CdPSeO2 (C2/m)

This crystal was modelled from ZnPSeS2 (C2/m; itself a constructed crystal) by replacing Zn by Cd, then replacing S by O.

HSE06+D3: hybrid DFT (VASP), gave the structure
r2SCAN+D3(BJ): meta-GGA DFT (our DFT code), relaxed for itself
rVV10: plane-wave DFT (our DFT code), relaxed for itself

Computing times, on virtual CPUs of a shared AMD EPYC server
Method | k-points | One run
HSE06+D3 (VASP) | 2×2×2 | not given
rVV10 (our DFT code) | 5×5×4 | 33 s on 1 CPU
r2SCAN+D3(BJ) (our DFT code) | 5×5×4 | 59 s on 1 CPU
One run is the wall time to compute the 10-atom cell from scratch, at fixed geometry with those k-points, plus any analysis of its bands, orbitals and charges, which differs between methods. Semilocal runs correct the energies, forces and stresses of HSE06+D3 (VASP) for a coarse k-mesh, and a single run's time leaves them out.

The cell's proportions changed by 34% as it relaxed. The formation energy's elemental references include orthorhombic P. HSE06+D3 (VASP): In tests on layered crystals, this functional mostly had a layer's own lattice within 1%, but put the layers 2 to 3% too far apart. The HSE06+D3 k-mesh is coarse, which can put its gap about 0.1 eV off.

The crystal is monoclinic, C2/m (No. 12), with a = 5.956 Å, b = 9.507 Å, c = 6.663 Å, β = 91.5°. Its sites are P 4i (0.538, 0, 0.157); O 8j (0.165, 0.362, 0.193); Cd 4g (0, 0.170, 0); Se 4i (0.203, 0, 0.290). Cd has 4 O at 2.42 to 2.43 and 2 Se at 2.77 Å; P has 2 O at 1.53 and 1 Se at 2.20 Å.

At 0 K, HSE06+D3 finds no imaginary vibration at the zone centre, though rVV10 finds almost no stiffness against one strain.

Band gap (eV): HSE06+D3 gives 2.78, r2SCAN+D3(BJ) gives 2.09, rVV10 gives 1.29
Formation energy (eV/atom): r2SCAN+D3(BJ) gives −1.328, rVV10 gives −1.206
Volume per atom (Å³): HSE06+D3 gives 18.86, r2SCAN+D3(BJ) gives 18.32, rVV10 gives 18.89
Harmonic-mean electron mass (m_e): r2SCAN+D3(BJ) gives 0.310, rVV10 gives 0.287
Harmonic-mean hole mass (m_e): r2SCAN+D3(BJ) gives 0.95, rVV10 gives 0.81
Highest TO phonon at Γ (cm⁻¹): HSE06+D3 gives 1083, r2SCAN+D3(BJ) gives 1067, rVV10 gives 999

In HSE06+D3 the gap is indirect.